Relaxed surfaces of Ag3PSe4 (Pmn21)

Miller indices refer to the conventional cell with roughly a = 8.1 Å, b = 7.2 Å, c = 6.8 Å. A slab's termination, or an adsorbate's site, needn't be the most stable one. Unless it was free, the lattice is the bulk crystal's, which may come from another functional.

A (010) slab (12 Ag, 4 P and 16 Se atoms), relaxed in r2SCAN:
32
Lattice="6.6739 0 0 0 7.9589 0 0 0 27.0715" pbc="T T F"
Se 6.266 2.179 7.146
Se 6.266 5.78 7.146
Ag 4.003 1.771 8.281
P 0.202 3.979 8.314
Ag 4.003 6.188 8.281
Se 2.432 3.979 8.372
Ag 6.352 0 8.682
Se 2.503 0 9.419
Se 5.84 3.979 10.314
Ag 2.951 3.979 10.96
Se 5.788 0 11.291
P 3.561 0 11.386
Ag 0.433 2.36 11.906
Ag 0.433 5.599 11.906
Se 2.932 1.815 12.53
Se 2.932 6.144 12.53
Se 6.269 2.164 14.541
Se 6.269 5.795 14.541
Ag 3.77 1.62 15.165
Ag 3.77 6.339 15.165
P 0.224 3.979 15.686
Se 2.451 3.979 15.781
Ag 6.288 0 16.111
Se 2.503 0 16.758
Se 5.84 3.979 17.652
Ag 3.015 3.979 18.39
Se 5.769 0 18.7
P 3.539 0 18.758
Ag 0.666 2.209 18.79
Ag 0.666 5.75 18.79
Se 2.929 1.8 19.926
Se 2.929 6.159 19.926

A (120) slab (24 Ag, 8 P and 32 Se atoms), relaxed in r2SCAN with the first 30 atoms held:
64
Lattice="6.6739 0 0 0 17.5299 0 0 0 29.0746" pbc="T T F"
Ag 0.462 5.95 11.55
Se 2.52 17.332 11.607
Se 2.962 6.716 11.873
Se 6.299 11.173 12.035
P 0.262 13.296 12.36
Se 2.486 13.334 12.44
Ag 3.799 10.922 12.827
Ag 0.462 2.995 12.914
Se 5.823 0.583 13.3
P 3.599 0.62 13.381
Se 2.962 2.743 13.705
Se 6.299 7.201 13.868
Se 5.857 14.115 14.134
Ag 3.799 7.966 14.19
Ag 6.32 9.804 14.289
Ag 2.983 14.415 14.785
Se 2.52 10.105 14.941
Ag 0.462 16.253 14.884
Se 2.962 17.018 15.207
Se 6.299 3.946 15.369
P 0.262 6.069 15.694
Se 2.486 6.107 15.774
Ag 3.799 3.695 16.161
Ag 0.462 13.298 16.248
Se 5.823 10.886 16.634
P 3.599 10.923 16.715
Se 2.962 13.046 17.039
Se 6.299 17.504 17.202
Ag 3.799 0.739 17.524
Se 5.857 6.888 17.468
Se 6.352 3.86 7.14
Ag 4.233 4.948 8.114
Se 2.856 7.112 8.114
Ag 0.528 5.975 8.366
Se 6.418 0.651 8.69
P 0.328 2.775 8.973
Se 2.552 2.938 9.075
Ag 4.103 0.854 9.818
Se 5.911 7.707 9.838
P 3.661 7.863 10.043
Se 3.257 10.009 10.243
Ag 0.777 9.633 10.343
Se 6.311 14.358 10.501
Se 5.919 3.705 10.736
Ag 6.41 16.939 11.015
Ag 4.033 15.244 11.313
Ag 2.971 4.114 11.408
Ag 6.308 2.576 17.667
Ag 0.696 8.975 17.761
Ag 3.073 7.28 18.06
Se 2.582 2.984 18.339
Se 2.974 9.862 18.574
Ag 4.114 14.586 18.731
Se 6.594 14.21 18.832
P 0.324 16.357 19.031
Se 2.574 16.512 19.237
Ag 0.766 5.835 19.256
Se 5.889 3.752 20
P 3.665 3.914 20.102
Se 3.081 6.038 20.384
Ag 3.865 0.714 20.709
Ag 0.896 1.742 20.96
Se 6.193 17.107 20.961
Se 3.015 2.83 21.935
